Relaxed structures from a DFT study of the aqueous equilibrium [TaF(OH)4(H2O)] ⇌ [TaF(OH)5]⁻ + H⁺

They can include metastable forms and fragments. Learned potentials proposed many of the starting structures.

A dissolved species (1 F, 6 H, 5 O and 1 Ta atoms, singlet), relaxed in B3LYP-D4 in a continuum of water:
13
pbc="F F F"
Ta 0.258 0.302 -0.431
F -0.473 2.083 -0.862
O -1.339 -0.478 -1.23
O 0.855 -1.488 0.089
O 1.426 1.05 0.92
O 1.392 0.46 -1.982
O -1.176 0.38 1.35
H -1.999 -1.07 -0.845
H 0.434 -2.282 -0.273
H 1.396 1.08 1.887
H 2.016 -0.236 -2.24
H -1.967 -0.184 1.361
H -0.823 0.383 2.255

A dissolved species (1 F, 4 H, 4 O and 1 Ta atoms, singlet), relaxed in B3LYP-D4 in a continuum of water:
10
pbc="F F F"
Ta 0.099 -0.19 -0.367
F 0.553 -1.053 -2.06
O -1.063 0.933 -1.436
O 1.987 0.229 -0.252
O -0.514 -1.939 0.19
O -0.335 0.647 1.252
H -1.595 1.616 -0.998
H 2.316 0.722 0.515
H -0.892 -2.051 1.076
H -0.556 1.086 2.081

A dissolved species (1 F, 8 H, 6 O and 1 Ta atoms, singlet), relaxed in B3LYP-D4 in a continuum of water:
16
pbc="F F F"
Ta 0.372 -0.351 -0.231
F 0.893 -1.534 1.304
O 1.695 -1.583 -1.044
O -0.76 0.331 1.736
O 0.429 0.242 -2.124
O 1.555 1.039 0.463
O -1.281 -1.368 -0.431
O -1.087 1.47 -0.541
H -0.837 2.27 -0.047
H 1.384 1.568 1.254
H -0.62 -0.357 2.409
H 2.038 -2.213 -0.392
H 0.992 -0.276 -2.718
H -2.032 -1.392 0.177
H -1.019 1.711 -1.481
H -1.723 0.445 1.665

A dissolved species (1 F, 6 H, 5 O and 1 Ta atoms, singlet), relaxed in B3LYP-D4 in a continuum of water:
13
pbc="F F F"
Ta -0.841 -0.337 0.365
F -0.807 1.382 1.321
O -0.774 1.21 -1.286
O -0.449 -1.443 1.921
O -0.234 -1.513 -1.079
O -2.58 -0.632 0.262
O 1.505 0.214 0.477
H -0.349 0.963 -2.124
H 2.111 -0.093 -0.216
H 0.659 -1.484 -1.452
H 0.471 -1.509 2.222
H 1.752 1.136 0.656
H -0.463 2.105 -1.067

A dissolved species (1 F, 4 H, 4 O and 1 Ta atoms, singlet), relaxed in B3LYP-D4 in a continuum of water:
10
pbc="F F F"
Ta -0.368 0.643 0.039
F -1.703 2.009 -0.29
O 1.127 -1.05 0.135
O -1.673 -0.717 0.508
O 0.491 1.364 1.395
O 0.426 0.827 -1.726
H 1.146 -1.556 0.966
H 1.063 -1.709 -0.579
H -1.82 -1.003 1.423
H 1.313 1.192 -1.871

A dissolved species with 12 outer waters (1 F, 30 H, 17 O and 1 Ta atoms, singlet), relaxed in B3LYP-D4 in a continuum of water:
49
pbc="F F F"
Ta 0.05 0.809 -1.247
F -0.806 2.213 -2.307
O -1.619 -0.213 -1.56
O 0.487 -0.582 0.108
O 1.429 1.98 -0.495
O 1.123 0.154 -2.656
O -1.176 1.74 0.428
H -1.762 -1.06 -1.092
H -0.177 -1.301 0.234
H 1.378 2.435 0.37
H 2.063 -0.186 -2.682
H -1.725 1.069 0.944
H -0.62 2.2 1.108
O 2.535 -2.335 -0.428
H 2.987 -1.995 -1.228
H 1.832 -1.662 -0.255
O 3.979 -0.813 1.521
H 3.6 -1.479 0.908
H 3.189 -0.474 1.999
O -4.097 0.93 -1.716
H -3.193 0.53 -1.744
H -3.943 1.816 -1.318
O 3.617 -0.724 -2.478
H 4.232 -0.711 -3.226
H 3.935 -0.039 -1.826
O 0.581 -4.23 -0.919
H 0.762 -5.029 -0.401
H 1.358 -3.638 -0.763
O -1.394 -2.568 -0.035
H -1.845 -2.897 0.756
H -0.76 -3.275 -0.318
O -3.324 3.331 -0.465
H -3.851 3.555 0.317
H -2.532 2.87 -0.11
O -2.573 0.009 1.84
H -2.859 0.429 2.664
H -3.413 -0.233 1.366
O 1.514 0.133 2.509
H 1.104 -0.399 3.208
H 1.084 -0.162 1.662
O 4.089 1.074 -0.54
H 4.117 0.465 0.235
H 3.173 1.436 -0.53
O -4.782 -0.64 0.399
H -5.62 -0.349 0.788
H -4.64 -0.051 -0.389
O 0.718 2.693 2.092
H 0.742 3.345 2.808
H 1.033 1.831 2.463

A dissolved species with 12 outer waters (1 F, 30 H, 17 O and 1 Ta atoms, singlet), relaxed in B3LYP-D4 in a continuum of water:
49
pbc="F F F"
Ta 0.659 0.341 -1.964
F 1.141 2.221 -2.183
O -1.153 0.753 -2.625
O -0.06 -1.513 -1.605
O 2.13 -0.159 -0.853
O 1.47 -0.124 -3.664
O -0.248 1.012 -0.072
H -1.927 0.167 -2.45
H -0.959 -1.71 -1.919
H 2.274 -0.745 -0.067
H 1.958 -0.96 -3.744
H -1.106 0.564 0.18
H 0.282 1.091 0.766
O -2.382 -0.35 0.728
H -1.831 -1.063 1.114
H -2.734 0.213 1.465
O -2.27 3.116 -1.71
H -1.86 2.279 -2.041
H -3.151 3.138 -2.112
O 1.905 -3.163 -2.611
H 1.517 -3.878 -3.137
H 1.138 -2.643 -2.265
O 0.985 1.393 2.268
H 0.436 1.023 2.977
H 1.894 1.012 2.406
O -3.267 1.509 2.476
H -2.825 1.523 3.338
H -2.899 2.29 1.981
O -2.3 3.593 1.033
H -2.285 3.385 0.07
H -1.361 3.772 1.273
O -3.001 -1.092 -1.825
H -2.977 -0.841 -0.872
H -3.936 -1.126 -2.075
O -0.323 -2.246 1.018
H -0.587 -3.178 1.053
H -0.224 -2.038 0.053
O 0.362 4.02 1.721
H 0.665 3.123 1.996
H 0.483 4.581 2.501
O 2.425 -1.903 1.2
H 1.462 -2.094 1.288
H 2.804 -2.663 0.691
O 3.393 -3.867 -0.424
H 3.164 -4.77 -0.156
H 2.85 -3.691 -1.234
O 3.42 0.256 2.503
H 3.164 -0.61 2.101
H 3.687 0.053 3.411

A dissolved species with 12 outer waters (1 F, 30 H, 17 O and 1 Ta atoms, singlet), relaxed in B3LYP-D4 in a continuum of water:
49
pbc="F F F"
Ta -0.754 -1.178 -0.554
F -1.227 -0.364 1.22
O -0.511 0.929 -1.055
O -0.584 -2.927 0.217
O 0.282 -1.546 -2.24
O -2.386 -1.265 -1.255
O 1.343 -0.718 0.304
H -0.77 1.285 -1.955
H 2.111 -1.337 0.209
H 1.12 -1.066 -2.325
H 0.11 -3.18 0.884
H 1.651 0.196 0.448
H 0.193 1.483 -0.642
O -3.659 1.193 -1.74
H -3.298 0.306 -1.508
H -3.031 1.506 -2.423
O -1.039 -0.771 -4.505
H -0.427 -0.852 -5.252
H -0.546 -1.129 -3.724
O 1.295 -3.464 2.108
H 2.073 -3.234 1.559
H 1.091 -2.65 2.628
O -1.145 2.285 1.893
H -1.866 2.654 1.324
H -1.216 1.318 1.759
O -1.415 1.666 -3.415
H -1.021 2.397 -3.915
H -1.265 0.84 -3.949
O 1.267 2.08 0.656
H 0.448 2.351 1.147
H 1.758 2.893 0.462
O -3.196 3.069 0.246
H -3.354 2.379 -0.448
H -3.022 3.883 -0.251
O 1.784 -3.892 -1.979
H 2.253 -4.021 -2.817
H 1.169 -3.139 -2.143
O -0.095 2.673 4.397
H 0.117 3.609 4.535
H -0.573 2.642 3.534
O 3.113 -2.71 0.083
H 2.759 -3.191 -0.71
H 4.07 -2.631 -0.043
O 0.393 -1.188 3.415
H -0.249 -0.946 2.722
H 1.015 -0.421 3.427
O 1.975 1.105 3.39
H 1.935 1.378 2.453
H 1.32 1.699 3.828

A dissolved species with 12 outer waters (1 F, 30 H, 17 O and 1 Ta atoms, singlet), relaxed in B3LYP-D4 in a continuum of water:
49
pbc="F F F"
Ta -0.265 -0.818 1.223
F -0.798 0.886 2.089
O -0.11 0.598 -0.433
O -0.074 -1.678 2.939
O 0.817 -2.033 0.124
O -1.888 -1.408 0.73
O 1.859 0.135 1.627
H 0.452 0.409 -1.235
H 2.483 -0.073 0.896
H 1.738 -1.807 -0.129
H 0.522 -1.331 3.652
H 1.893 1.12 1.739
H -0.112 1.582 -0.266
O -0.823 -2.441 -6.021
H -0.659 -2.254 -5.065
H -0.095 -2.001 -6.485
O -0.398 -1.931 -3.345
H -0.139 -2.743 -2.843
H -1.225 -1.632 -2.886
O -0.232 3.196 0.126
H -1.186 3.243 0.411
H -0.143 3.806 -0.622
O -2.641 -1.228 -1.924
H -2.87 -0.294 -2.043
H -2.375 -1.301 -0.974
O 3.155 -0.763 -0.642
H 2.682 -0.481 -1.46
H 4.024 -1.091 -0.916
O -2.805 3.138 0.922
H -3.168 2.218 0.87
H -3.41 3.68 0.393
O 1.35 -0.043 -2.568
H 0.75 -0.751 -2.94
H 1.448 0.626 -3.262
O 0.178 -3.995 -1.629
H 0.414 -3.335 -0.927
H 0.986 -4.51 -1.773
O 1.432 -0.553 4.928
H 2.381 -0.617 4.743
H 1.197 0.389 4.735
O 1.834 2.841 1.916
H 2.62 3.343 1.653
H 1.12 3.098 1.284
O -3.837 0.582 0.889
H -3.164 -0.138 0.841
H -4.438 0.409 0.15
O 0.512 1.956 4.249
H -0.131 1.588 3.61
H 1.141 2.408 3.651

A dissolved species (1 F, 5 H, 5 O and 1 Ta atoms, charge -1, singlet), relaxed in B3LYP-D4 in a continuum of water:
12
pbc="F F F"
Ta 0.297 -0.102 -0.13
F 2.201 -0.58 0.133
O 0.264 -1.901 -1.011
O 0.643 1.771 0.555
O 0.505 0.798 -1.881
O 0.044 -0.677 1.757
O -1.667 0.038 -0.276
H -0.578 -2.206 -1.377
H 0.669 1.869 1.518
H 0.564 1.76 -1.962
H -0.693 -0.38 2.308
H -2.249 -0.39 0.369

A dissolved species (1 F, 3 H, 4 O and 1 Ta atoms, charge -1, singlet), relaxed in B3LYP-D4 in a continuum of water:
9
pbc="F F F"
Ta 0.299 -0.376 -0.183
F -0.173 -1.762 -1.517
O -0.98 -1.411 0.957
O 0.167 0.831 -1.773
O 1.988 -0.793 0.186
O 0.128 1.18 1.021
H -1.099 -1.109 1.87
H 0.372 1.766 -1.633
H -0.703 1.675 1.073

A dissolved species (1 F, 5 H, 5 O and 1 Ta atoms, charge -1, singlet), relaxed in B3LYP-D4 in a continuum of water:
12
pbc="F F F"
Ta 0.761 -0.064 0.484
F 0.167 1.462 1.621
O 2.361 -0.393 1.194
O 0.871 -1.362 -1.022
O -1.499 0.297 -0.476
O -0.337 -1.276 1.637
O 1.115 1.442 -0.828
H 0.147 -1.392 -1.664
H -1.545 1.132 -0.969
H -2.242 0.329 0.148
H -1.298 -1.349 1.549
H 1.5 1.174 -1.674

A dissolved species (1 F, 5 H, 5 O and 1 Ta atoms, charge -1, singlet), relaxed in B3LYP-D4 in a continuum of water:
12
pbc="F F F"
Ta 0.35 0.02 -0.121
F 1.832 -0.6 -1.28
O 1.735 0.736 1.101
O -1.17 -0.428 -1.355
O 0.361 -1.899 0.453
O -0.92 0.498 1.332
O 0.287 1.747 -1.113
H -0.333 -2.199 1.058
H -1.86 0.333 1.173
H -1.555 -1.311 -1.261
H 1.555 1.247 1.903
H -0.282 1.856 -1.889

A dissolved species (1 F, 5 H, 5 O and 1 Ta atoms, charge -1, singlet), relaxed in B3LYP-D4 in a continuum of water:
12
pbc="F F F"
Ta -0.278 -0.122 0.17
F -1.196 -0.709 1.828
O -2.08 0.299 -0.55
O -0.377 -1.968 -0.582
O 1.442 -0.607 1.074
O -0.123 1.722 0.934
O 0.63 0.468 -1.483
H -2.224 0.658 -1.436
H 0.338 -2.604 -0.442
H 2.295 -0.51 0.628
H 0.671 1.98 1.424
H 0.902 1.394 -1.566

A dissolved species (1 F, 3 H, 4 O and 1 Ta atoms, charge -1, singlet), relaxed in B3LYP-D4 in a continuum of water:
9
pbc="F F F"
Ta 0.234 0.254 0.292
F 1.972 1.146 0.656
O -0.609 0.542 1.829
O 1.351 -1.402 0.407
O 0.004 1.773 -0.986
O -1.147 -0.743 -0.715
H -0.837 1.832 -1.463
H -1.88 -1.159 -0.239
H 0.911 -2.243 0.218

A dissolved species (1 F, 5 H, 5 O and 1 Ta atoms, charge -1, singlet), relaxed in B3LYP-D4 in a continuum of water:
12
pbc="F F F"
Ta -0.181 -0.116 0.23
F -1.014 -0.911 1.845
O -1.991 0.482 -0.4
O -0.409 -1.858 -0.681
O 1.498 -0.579 1.228
O -0.121 1.759 0.906
O 0.866 0.406 -1.374
H -2.55 -0.176 -0.837
H -0.348 -2.015 -1.634
H 2.34 -0.368 0.8
H 0.694 2.067 1.327
H 1.216 1.308 -1.41

A dissolved species (1 F, 5 H, 5 O and 1 Ta atoms, charge -1, singlet), relaxed in B3LYP-D4 in a continuum of water:
12
pbc="F F F"
Ta -0.229 0.095 -0.192
F -1.449 0.453 -1.716
O 0.929 -1.003 -1.412
O 0.994 -0.264 1.316
O -1.38 1.183 1.033
O -1.312 -1.536 0.159
O 0.723 1.767 -0.698
H 1.667 -0.57 -1.866
H 1.774 -0.82 1.172
H -2.081 0.74 1.533
H -1.138 -2.137 0.896
H 1.502 2.093 -0.226

A dissolved species (1 F, 5 H, 5 O and 1 Ta atoms, charge -1, singlet), relaxed in B3LYP-D4 in a continuum of water:
12
pbc="F F F"
Ta 0.283 0.064 -0.033
F 2.162 0.188 0.617
O -0.327 -0.604 1.773
O 1.124 0.739 -1.717
O 0.499 -1.835 -0.523
O -0.105 1.841 0.738
O -1.491 0.048 -0.924
H -2.005 0.867 -0.945
H 0.556 0.851 -2.492
H 0.208 -2.609 -0.022
H -0.314 -1.551 1.968
H -0.589 2.001 1.559

A dissolved species with 12 outer waters (1 F, 29 H, 17 O and 1 Ta atoms, charge -1, singlet), relaxed in B3LYP-D4 in a continuum of water:
48
pbc="F F F"
Ta 1.096 0.996 -0.473
F 2.446 2.221 0.291
O 2.302 -0.232 -1.316
O -0.41 2.166 0.263
O 1.114 2.157 -2.11
O 1.215 -0.006 1.25
O -0.464 -0.117 -1.114
H 2.151 -0.832 -2.093
H -1.248 1.711 0.471
H 0.479 2.89 -2.193
H 0.828 0.261 2.121
H -0.332 -1.061 -1.34
O 2.224 -3.831 2.479
H 2.035 -3.926 3.424
H 1.406 -3.43 2.093
O -2.117 1.067 -2.983
H -2.018 2.008 -2.734
H -1.574 0.602 -2.303
O -1.924 -1.299 2.693
H -2.285 -0.781 1.929
H -2.692 -1.659 3.159
O -1.378 3.608 -1.844
H -1.73 4.486 -1.636
H -1.101 3.21 -0.98
O 0.002 0.54 3.638
H -0.251 1.472 3.445
H -0.779 -0.015 3.427
O 0.413 0.642 -4.323
H 0.787 1.193 -3.593
H -0.546 0.696 -4.134
O -0.187 -2.903 -1.44
H -1.05 -3.304 -1.619
H -0.101 -2.88 -0.452
O 0.16 -2.516 1.248
H -0.649 -2.321 1.771
H 0.594 -1.625 1.186
O -0.26 3.175 2.794
H -0.285 2.902 1.842
H -1.074 3.682 2.932
O -2.526 0.223 0.542
H -3.371 0.255 0.07
H -1.842 -0.03 -0.137
O 3.557 -1.358 1.954
H 2.765 -0.84 1.684
H 3.191 -2.24 2.176
O 1.521 -1.752 -3.414
H 1.034 -0.981 -3.795
H 0.87 -2.222 -2.854

A dissolved species with 12 outer waters (1 F, 29 H, 17 O and 1 Ta atoms, charge -1, singlet), relaxed in B3LYP-D4 in a continuum of water:
48
pbc="F F F"
Ta 0.937 0.267 -0.385
F 2.88 0.332 -0.685
O 1.108 -1.5 -1.314
O 0.935 2.103 0.421
O 0.381 1.191 -2.027
O 1.322 -0.418 1.47
O -0.977 -0.185 -0.003
H 0.313 -1.82 -1.796
H 1.25 2.246 1.341
H -0.373 1.812 -2.143
H 0.737 -0.119 2.201
H -1.161 -1.071 0.401
O -0.324 0.723 3.447
H -0.689 0.301 4.238
H -1.101 1.044 2.917
O 3.65 0.401 2.626
H 3.814 -0.164 3.395
H 2.861 0.002 2.177
O 1.798 2.486 3.101
H 2.544 1.85 3.044
H 1.042 1.928 3.389
O -2.286 1.488 1.722
H -1.889 0.852 1.077
H -2.06 2.357 1.319
O 0.387 -0.192 -4.393
H 0.422 0.349 -3.564
H -0.098 0.354 -5.028
O -1.465 -2.664 1.057
H -0.553 -2.942 1.333
H -1.695 -3.253 0.323
O 2.478 -3.685 -0.554
H 2.001 -2.884 -0.905
H 2.171 -4.422 -1.103
O -1.301 3.649 0.216
H -1.652 3.39 -0.662
H -0.444 3.155 0.272
O -1.1 -2.091 -3.004
H -0.624 -1.499 -3.631
H -1.813 -1.517 -2.656
O 1.128 -3.127 1.834
H 1.606 -3.491 1.056
H 1.271 -2.152 1.747
O -2.016 2.569 -2.285
H -2.284 2.974 -3.123
H -2.47 1.691 -2.244
O -2.812 -0.026 -1.922
H -2.166 -0.08 -1.162
H -3.681 -0.214 -1.538

A dissolved species with 12 outer waters (1 F, 29 H, 17 O and 1 Ta atoms, charge -1, singlet), relaxed in B3LYP-D4 in a continuum of water:
48
pbc="F F F"
Ta 0.559 -0.168 0.342
F -0.034 0.759 2.011
O 2.232 -0.6 0.773
O 0.689 -0.802 -1.569
O -1.656 0.304 -0.408
O -0.373 -1.792 1.005
O 0.797 1.768 -0.297
H -0.147 -0.8 -2.059
H -1.9 1.255 -0.406
H -2.371 -0.209 0.04
H -1.343 -1.769 1.142
H 1.266 1.828 -1.153
O -1.545 3.068 -0.325
H -1.681 3.648 -1.088
H -0.608 2.733 -0.38
O 4.273 -1.869 -0.577
H 3.594 -1.396 -0.04
H 3.765 -2.157 -1.363
O 0.905 -4.781 -2.478
H 1.481 -3.989 -2.62
H 0.346 -4.827 -3.269
O -3.291 -3.748 -0.709
H -2.325 -3.974 -0.622
H -3.415 -3.525 -1.644
O 2.443 -2.525 -2.651
H 1.794 -1.864 -2.286
H 2.665 -2.206 -3.539
O 1.528 3.404 4.01
H 1.725 3.427 3.046
H 0.608 3.741 4.081
O -1.14 4.3 4.162
H -1.535 3.698 3.48
H -1.219 5.19 3.787
O 2.139 3.506 1.286
H 1.636 2.865 0.717
H 1.906 4.38 0.94
O -0.666 -4.25 -0.251
H -0.096 -4.389 -1.043
H -0.408 -3.38 0.134
O -2.112 2.508 2.346
H -1.404 1.83 2.328
H -2.073 2.876 1.438
O -3.183 -1.534 0.852
H -3.351 -2.335 0.289
H -3.905 -1.485 1.496
O 2.125 1.265 -2.806
H 1.657 0.444 -2.533
H 1.647 1.574 -3.59

A dissolved species with 12 outer waters (1 F, 29 H, 17 O and 1 Ta atoms, charge -1, singlet), relaxed in B3LYP-D4 in a continuum of water:
48
pbc="F F F"
Ta 0.672 0.424 0.904
F 0.351 1.825 2.258
O 2.427 0.131 1.188
O 0.445 -0.792 -0.641
O -1.708 0.801 0.598
O -0.09 -0.915 2.172
O 0.769 1.967 -0.428
H -0.212 -0.607 -1.341
H -1.893 1.473 -0.096
H -2.197 1.082 1.421
H -0.63 -1.679 1.858
H 1.362 1.794 -1.202
O 1.063 4.566 0.315
H 0.97 3.617 0.04
H 1.271 5.037 -0.505
O 4.135 -0.033 -0.913
H 3.534 -0.005 -0.122
H 4.188 -0.971 -1.151
O -2.925 -1.382 -0.534
H -2.573 -0.59 -0.056
H -3.89 -1.318 -0.468
O -1.56 2.353 -1.638
H -0.637 2.364 -1.255
H -1.794 3.268 -1.85
O 2.408 1.383 -2.576
H 3.063 0.849 -2.069
H 1.891 0.726 -3.096
O 3.257 -2.317 2.109
H 2.962 -1.432 1.782
H 4.192 -2.366 1.864
O -1.514 -3.092 1.184
H -0.768 -3.381 0.611
H -2.103 -2.596 0.573
O 0.88 -0.469 -4.034
H 1.249 -1.35 -3.871
H 0.009 -0.476 -3.576
O 0.718 -3.469 -0.452
H 0.68 -2.484 -0.578
H 0.521 -3.843 -1.324
O -2.967 1.463 2.876
H -2.461 0.897 3.516
H -3.876 1.127 2.901
O -1.54 -0.219 -2.693
H -2.145 -0.711 -2.097
H -1.643 0.725 -2.438
O -1.326 -0.081 4.404
H -1.731 -0.858 4.817
H -0.833 -0.433 3.611

A dissolved species with 12 outer waters (1 F, 31 H, 18 O and 1 Ta atoms, charge -1, singlet), relaxed in B3LYP-D4 in a continuum of water:
51
pbc="F F F"
Ta 0.59 0.416 -0.237
F 1.453 1.86 0.942
O 2.48 -0.265 -0.473
O 0.097 -1.584 -0.168
O 1.142 1.89 -1.509
O -1.105 1.137 0.572
O -0.489 0.084 -1.895
O 0.817 -0.322 1.918
H 2.645 -1.189 -0.195
H -0.274 -1.939 -0.991
H 1.696 2.533 -1.04
H -1.035 1.585 1.44
H -0.621 0.855 -2.47
H 1.722 -0.279 2.338
H 0.402 -1.175 2.165
O -3.354 -0.345 0.565
H -3.731 -0.292 1.456
H -2.505 0.176 0.602
O -4.69 1.033 -1.411
H -5.555 1.331 -1.091
H -4.314 0.495 -0.673
O -0.807 2.887 -3.143
H -1.516 2.954 -2.462
H -0.007 2.677 -2.606
O -3.187 -2.878 -0.455
H -3.232 -1.981 -0.041
H -2.62 -3.39 0.142
O -2.61 2.883 -1.016
H -3.393 2.323 -1.219
H -2.054 2.304 -0.444
O 3.708 0.23 -2.878
H 3.21 0.971 -3.253
H 3.255 0.051 -2.018
O -0.781 -2.622 2.13
H -0.587 -2.384 1.187
H -0.325 -3.464 2.275
O 2.362 -2.995 0.351
H 1.458 -2.612 0.219
H 2.479 -3.02 1.312
O 4.516 0.895 0.876
H 3.797 0.523 0.3
H 5.322 0.432 0.604
O -0.27 2.684 2.843
H -0.16 2.145 3.641
H 0.509 2.463 2.287
O 3.23 -0.133 3.06
H 3.802 0.219 2.331
H 3.606 -0.998 3.283
O -1.586 -2.293 -2.689
H -1.291 -1.369 -2.511
H -2.198 -2.507 -1.95

A dissolved species with 12 outer waters (1 F, 31 H, 18 O and 1 Ta atoms, charge -1, singlet), relaxed in B3LYP-D4 in a continuum of water:
51
pbc="F F F"
Ta -0.751 0.282 -0.535
F 0.574 1.599 0.277
O 0.901 -0.54 -1.379
O -1.306 -1.688 -0.215
O -0.597 1.779 -1.889
O -2.005 1 0.806
O -2.271 -0.024 -1.781
O 0.279 -0.614 1.491
H 0.972 -1.514 -1.345
H -2.132 -1.929 -0.673
H 0.21 2.32 -1.774
H -1.757 1.321 1.705
H -2.485 0.695 -2.396
H 0.633 0.088 2.082
H -0.36 -1.139 2.025
O 2.009 3.09 -2.201
H 2.585 2.956 -1.415
H 2.121 2.265 -2.725
O -1.76 -2.26 2.331
H -1.66 -2.213 1.337
H -1.548 -3.172 2.577
O 0.759 -3.379 -0.759
H 1.387 -3.213 -0.027
H -0.059 -2.888 -0.495
O 3.415 -0.147 -0.327
H 2.517 -0.208 -0.737
H 3.375 -0.827 0.373
O -2.382 2.365 -3.758
H -1.626 2.235 -3.123
H -2.071 1.991 -4.596
O 2.464 -2.308 1.291
H 1.689 -1.717 1.444
H 2.664 -2.7 2.154
O -1.411 1.899 3.361
H -0.43 1.846 3.356
H -1.694 1.226 3.998
O -4.131 -2.422 -0.7
H -4.263 -3.307 -0.331
H -4.181 -1.818 0.08
O -4.049 -0.715 1.519
H -3.388 -0.048 1.21
H -3.496 -1.328 2.042
O 2.07 0.627 -3.54
H 1.641 0.146 -2.785
H 2.953 0.237 -3.613
O 1.286 1.627 2.795
H 2.196 1.752 3.102
H 1.265 1.884 1.847
O 3.648 2.546 0.042
H 4.575 2.782 -0.111
H 3.622 1.557 -0.012
